Relaxed crystal structures

La4AlN3 (P63/mmc), relaxed in r2SCAN:
{"group": "P6_3/mmc", "cell": {"a": 3.742, "c": 28.699}, "sites": [["La", "4e", 0, 0, 0.1554], ["La", "4f", "1/3", "2/3", 0.0513], ["Al", "2c", "1/3", "2/3", 0.25], ["N", "2a", 0, 0, 0], ["N", "4f", "1/3", "2/3", 0.6118]]}

La3Al2N3 (I4/mmm), relaxed in r2SCAN:
{"group": "I4/mmm", "cell": {"a": 3.783, "c": 20.438}, "sites": [["La", "2a", 0, 0, 0], ["La", "4e", 0, 0, 0.3768], ["Al", "4e", 0, 0, 0.2206], ["N", "2b", 0, 0, 0.5], ["N", "4e", 0, 0, 0.1285]]}

La2AcAl2N3 (I4/mmm), relaxed in r2SCAN:
{"group": "I4/mmm", "cell": {"a": 3.834, "c": 20.674}, "sites": [["Ac", "2a", 0, 0, 0], ["La", "4e", 0, 0, 0.3749], ["Al", "4e", 0, 0, 0.2212], ["N", "2b", 0, 0, 0.5], ["N", "4e", 0, 0, 0.1303]]}

La4AlN3 (I4mm), relaxed in r2SCAN:
{"group": "I4mm", "cell": {"a": 3.76, "c": 23.485}, "sites": [["La", "2a", 0, 0, 0], ["La", "2a", 0, 0, 0.1626], ["La", "2a", 0, 0, 0.772], ["La", "2a", 0, 0, 0.3822], ["Al", "2a", 0, 0, 0.585], ["N", "2a", 0, 0, 0.6679], ["N", "2a", 0, 0, 0.2774], ["N", "2a", 0, 0, 0.8938]]}

SrLa2AlThN3 (I4mm), relaxed in r2SCAN:
{"group": "I4mm", "cell": {"a": 3.698, "c": 26.067}, "sites": [["Sr", "2a", 0, 0, 0], ["La", "2a", 0, 0, 0.1508], ["Th", "2a", 0, 0, 0.7525], ["La", "2a", 0, 0, 0.3565], ["Al", "2a", 0, 0, 0.5826], ["N", "2a", 0, 0, 0.6577], ["N", "2a", 0, 0, 0.2543], ["N", "2a", 0, 0, 0.8408]]}

SrLa3AlN3 (I4mm), relaxed in r2SCAN:
{"group": "I4mm", "cell": {"a": 3.777, "c": 23.828}, "sites": [["Sr", "2a", 0, 0, 0], ["La", "2a", 0, 0, 0.1647], ["La", "2a", 0, 0, 0.7727], ["La", "2a", 0, 0, 0.3792], ["Al", "2a", 0, 0, 0.5881], ["N", "2a", 0, 0, 0.6686], ["N", "2a", 0, 0, 0.2767], ["N", "2a", 0, 0, 0.8853]]}

BaLa9Al2N8 (P4mm), relaxed in r2SCAN:
{"group": "P4mm", "cell": {"a": 5.323, "c": 14.605}, "sites": [["Ba", "1a", 0, 0, -0.0025], ["La", "1b", 0.5, 0.5, 1.0062], ["Al", "2c", 0.5, 0, 0.1448], ["La", "1a", 0, 0, 0.2688], ["La", "1b", 0.5, 0.5, 0.2663], ["N", "2c", 0.5, 0, 0.2765], ["La", "2c", 0.5, 0, 0.4434], ["N", "1a", 0, 0, 0.4425], ["N", "1b", 0.5, 0.5, 0.4548], ["La", "1a", 0, 0, 0.6277], ["La", "1b", 0.5, 0.5, 0.6218], ["N", "2c", 0.5, 0, 0.6392], ["La", "2c", 0.5, 0, 0.8029], ["N", "1a", 0, 0, 0.7979], ["N", "1b", 0.5, 0.5, 0.8385]]}

BaLa9Al2N8 (P4mm), relaxed in PBEsol:
{"group": "P4mm", "cell": {"a": 5.273, "c": 14.349}, "sites": [["Ba", "1a", 0, 0, 0.9964], ["La", "1b", 0.5, 0.5, 0.0019], ["Al", "2c", 0.5, 0, 0.1422], ["La", "1a", 0, 0, 0.27], ["La", "1b", 0.5, 0.5, 0.2691], ["N", "2c", 0.5, 0, 0.2752], ["La", "2c", 0.5, 0, 0.4456], ["N", "1a", 0, 0, 0.4409], ["N", "1b", 0.5, 0.5, 0.4508], ["La", "1a", 0, 0, 0.628], ["La", "1b", 0.5, 0.5, 0.6241], ["N", "2c", 0.5, 0, 0.639], ["La", "2c", 0.5, 0, 0.804], ["N", "1a", 0, 0, 0.8006], ["N", "1b", 0.5, 0.5, 0.835]]}

La2Ac2AlN3 (I4mm), relaxed in r2SCAN:
{"group": "I4mm", "cell": {"a": 3.856, "c": 23.744}, "sites": [["Ac", "2a", 0, 0, 0], ["Ac", "2a", 0, 0, 0.1662], ["La", "2a", 0, 0, 0.7768], ["La", "2a", 0, 0, 0.381], ["Al", "2a", 0, 0, 0.5884], ["N", "2a", 0, 0, 0.6701], ["N", "2a", 0, 0, 0.2796], ["N", "2a", 0, 0, 0.8877]]}

SrLa9Al2N8 (P4mm), relaxed in r2SCAN:
{"group": "P4mm", "cell": {"a": 5.328, "c": 14.422}, "sites": [["Sr", "1a", 0, 0, 0.9984], ["La", "1b", 0.5, 0.5, 0.0043], ["Al", "2c", 0.5, 0, 0.141], ["La", "1a", 0, 0, 0.2666], ["La", "1b", 0.5, 0.5, 0.2659], ["N", "2c", 0.5, 0, 0.2743], ["La", "2c", 0.5, 0, 0.4438], ["N", "1a", 0, 0, 0.4446], ["N", "1b", 0.5, 0.5, 0.4534], ["La", "1a", 0, 0, 0.629], ["La", "1b", 0.5, 0.5, 0.6243], ["N", "2c", 0.5, 0, 0.6401], ["La", "2c", 0.5, 0, 0.8061], ["N", "1a", 0, 0, 0.807], ["N", "1b", 0.5, 0.5, 0.8351]]}

BaLa6Al2ThN6 (Amm2), relaxed in r2SCAN:
{"group": "Amm2", "cell": {"a": 5.307, "b": 5.308, "c": 23.91}, "sites": [["Ba", "2a", 0, 0, 0], ["La", "2b", 0.5, 0, 0.5039], ["Al", "2b", 0.5, 0, 0.0894], ["Al", "2a", 0, 0, 0.5899], ["La", "2a", 0, 0, 0.1644], ["La", "2b", 0.5, 0, 0.664], ["N", "2b", 0.5, 0, 0.1703], ["N", "2a", 0, 0, 0.6719], ["La", "2b", 0.5, 0, 0.2715], ["Th", "2a", 0, 0, 0.7732], ["N", "2a", 0, 0, 0.2757], ["N", "2b", 0.5, 0, 0.7761], ["La", "2a", 0, 0, 0.3806], ["La", "2b", 0.5, 0, 0.8807], ["N", "2a", 0, 0, 0.8712], ["N", "2b", 0.5, 0, 0.3988]]}

BaLa6Al2ThN6 (Amm2), relaxed in r2SCAN:
{"group": "Amm2", "cell": {"a": 5.289, "b": 5.287, "c": 24.158}, "sites": [["Ba", "2a", 0, 0, 0], ["La", "2b", 0.5, 0, 0.5053], ["Al", "2b", 0.5, 0, 0.0905], ["Al", "2a", 0, 0, 0.5899], ["La", "2a", 0, 0, 0.1655], ["La", "2b", 0.5, 0, 0.6664], ["N", "2b", 0.5, 0, 0.1705], ["N", "2a", 0, 0, 0.6694], ["La", "2b", 0.5, 0, 0.2735], ["La", "2a", 0, 0, 0.7736], ["N", "2a", 0, 0, 0.285], ["N", "2b", 0.5, 0, 0.7759], ["Th", "2a", 0, 0, 0.3801], ["La", "2b", 0.5, 0, 0.8794], ["N", "2a", 0, 0, 0.8798], ["N", "2b", 0.5, 0, 0.3886]]}

SrLa6Al2ThN6 (Amm2), relaxed in r2SCAN:
{"group": "Amm2", "cell": {"a": 5.295, "b": 5.293, "c": 23.881}, "sites": [["Sr", "2a", 0, 0, 0], ["La", "2b", 0.5, 0, 0.5002], ["Al", "2b", 0.5, 0, 0.0856], ["Al", "2a", 0, 0, 0.5861], ["La", "2a", 0, 0, 0.1607], ["La", "2b", 0.5, 0, 0.661], ["N", "2b", 0.5, 0, 0.1671], ["N", "2a", 0, 0, 0.669], ["La", "2b", 0.5, 0, 0.2682], ["Th", "2a", 0, 0, 0.7704], ["N", "2a", 0, 0, 0.273], ["N", "2b", 0.5, 0, 0.7737], ["La", "2a", 0, 0, 0.3788], ["La", "2b", 0.5, 0, 0.8787], ["N", "2a", 0, 0, 0.8687], ["N", "2b", 0.5, 0, 0.3956]]}

BaLa9Al2N8 (P4mm), relaxed in r2SCAN:
{"group": "P4mm", "cell": {"a": 3.773, "c": 29.32}, "sites": [["La", "1a", 0, 0, 0], ["Al", "1b", 0.5, 0.5, 0.0678], ["La", "1a", 0, 0, 0.1308], ["N", "1b", 0.5, 0.5, 0.1332], ["La", "1b", 0.5, 0.5, 0.2179], ["N", "1a", 0, 0, 0.2161], ["La", "1a", 0, 0, 0.3086], ["N", "1b", 0.5, 0.5, 0.3123], ["La", "1b", 0.5, 0.5, 0.3945], ["N", "1a", 0, 0, 0.3936], ["Ba", "1a", 0, 0, 0.5023], ["Al", "1b", 0.5, 0.5, 0.5809], ["La", "1a", 0, 0, 0.6444], ["N", "1b", 0.5, 0.5, 0.6457], ["La", "1b", 0.5, 0.5, 0.7311], ["N", "1a", 0, 0, 0.7315], ["La", "1a", 0, 0, 0.8192], ["N", "1b", 0.5, 0.5, 0.8247], ["La", "1b", 0.5, 0.5, 0.9067], ["N", "1a", 0, 0, 0.9157]]}

BaLa9Al2N8 (P4mm), relaxed in r2SCAN:
{"group": "P4mm", "cell": {"a": 3.771, "c": 29.994}, "sites": [["La", "1a", 0, 0, 0], ["Al", "1b", 0.5, 0.5, 0.0639], ["La", "1a", 0, 0, 0.1265], ["N", "1b", 0.5, 0.5, 0.1274], ["La", "1b", 0.5, 0.5, 0.2126], ["N", "1a", 0, 0, 0.2086], ["La", "1a", 0, 0, 0.3009], ["N", "1b", 0.5, 0.5, 0.2996], ["La", "1b", 0.5, 0.5, 0.3876], ["N", "1a", 0, 0, 0.3869], ["La", "1a", 0, 0, 0.4752], ["N", "1b", 0.5, 0.5, 0.4769], ["La", "1b", 0.5, 0.5, 0.5622], ["N", "1a", 0, 0, 0.5642], ["La", "1a", 0, 0, 0.6504], ["N", "1b", 0.5, 0.5, 0.655], ["La", "1b", 0.5, 0.5, 0.7364], ["N", "1a", 0, 0, 0.7366], ["Al", "1a", 0, 0, 0.7995], ["Ba", "1b", 0.5, 0.5, 0.8766]]}

BaLa9Al2N8 (P4/nmm), relaxed in r2SCAN:
{"group": "P4/nmm", "origin": 2, "cell": {"a": 3.77, "c": 59.91}, "sites": [["La", "2c", 0.25, 0.25, 0.0267], ["Al", "2c", 0.25, 0.25, 0.9408], ["La", "2c", 0.25, 0.25, 0.0907], ["N", "2c", 0.25, 0.25, 0.9091], ["La", "2c", 0.25, 0.25, 0.8662], ["N", "2c", 0.25, 0.25, 0.1315], ["La", "2c", 0.25, 0.25, 0.178], ["N", "2c", 0.25, 0.25, 0.8229], ["La", "2c", 0.25, 0.25, 0.7786], ["N", "2c", 0.25, 0.25, 0.2209], ["La", "2c", 0.25, 0.25, 0.2652], ["N", "2c", 0.25, 0.25, 0.734], ["La", "2c", 0.25, 0.25, 0.6913], ["N", "2c", 0.25, 0.25, 0.3099], ["La", "2c", 0.25, 0.25, 0.3529], ["N", "2c", 0.25, 0.25, 0.6447], ["La", "2c", 0.25, 0.25, 0.604], ["N", "2c", 0.25, 0.25, 0.3962], ["Al", "2c", 0.25, 0.25, 0.4276], ["Ba", "2c", 0.25, 0.25, 0.5341]]}

La4AlN3 (P4/nmm), relaxed in r2SCAN:
{"group": "P4/nmm", "origin": 2, "cell": {"a": 3.763, "c": 23.929}, "sites": [["La", "2c", 0.25, 0.25, 0.0671], ["Al", "2c", 0.25, 0.25, 0.851], ["La", "2c", 0.25, 0.25, 0.2279], ["N", "2c", 0.25, 0.25, 0.7716], ["La", "2c", 0.25, 0.25, 0.6643], ["N", "2c", 0.25, 0.25, 0.3306], ["La", "2c", 0.25, 0.25, 0.446], ["N", "2c", 0.25, 0.25, 0.5545]]}

La4AlN3 (P4mm), relaxed in r2SCAN:
{"group": "P4mm", "cell": {"a": 3.753, "c": 23.679}, "sites": [["La", "1a", 0, 0, 0], ["Al", "1b", 0.5, 0.5, 0.0798], ["La", "1a", 0, 0, 0.1652], ["Al", "1b", 0.5, 0.5, 0.2533], ["La", "1a", 0, 0, 0.3324], ["N", "1b", 0.5, 0.5, 0.3343], ["La", "1b", 0.5, 0.5, 0.4413], ["N", "1a", 0, 0, 0.4407], ["La", "1a", 0, 0, 0.5518], ["N", "1b", 0.5, 0.5, 0.5556], ["La", "1b", 0.5, 0.5, 0.6619], ["N", "1a", 0, 0, 0.6686], ["La", "1a", 0, 0, 0.7731], ["N", "1b", 0.5, 0.5, 0.7837], ["La", "1b", 0.5, 0.5, 0.8842], ["N", "1a", 0, 0, 0.8976]]}

La4AlN3 (I4mm), relaxed in r2SCAN:
{"group": "I4mm", "cell": {"a": 3.737, "c": 71.865}, "sites": [["La", "2a", 0, 0, 0], ["Al", "2a", 0, 0, 0.5262], ["La", "2a", 0, 0, 0.0549], ["Al", "2a", 0, 0, 0.5827], ["La", "2a", 0, 0, 0.1103], ["Al", "2a", 0, 0, 0.6395], ["La", "2a", 0, 0, 0.1657], ["N", "2a", 0, 0, 0.6663], ["La", "2a", 0, 0, 0.7016], ["N", "2a", 0, 0, 0.2015], ["La", "2a", 0, 0, 0.2382], ["N", "2a", 0, 0, 0.7395], ["La", "2a", 0, 0, 0.7748], ["N", "2a", 0, 0, 0.2767], ["La", "2a", 0, 0, 0.3117], ["N", "2a", 0, 0, 0.8145], ["La", "2a", 0, 0, 0.8489], ["N", "2a", 0, 0, 0.3524], ["La", "2a", 0, 0, 0.3864], ["N", "2a", 0, 0, 0.8903], ["La", "2a", 0, 0, 0.924], ["N", "2a", 0, 0, 0.4284], ["La", "2a", 0, 0, 0.4614], ["N", "2a", 0, 0, 0.9664]]}
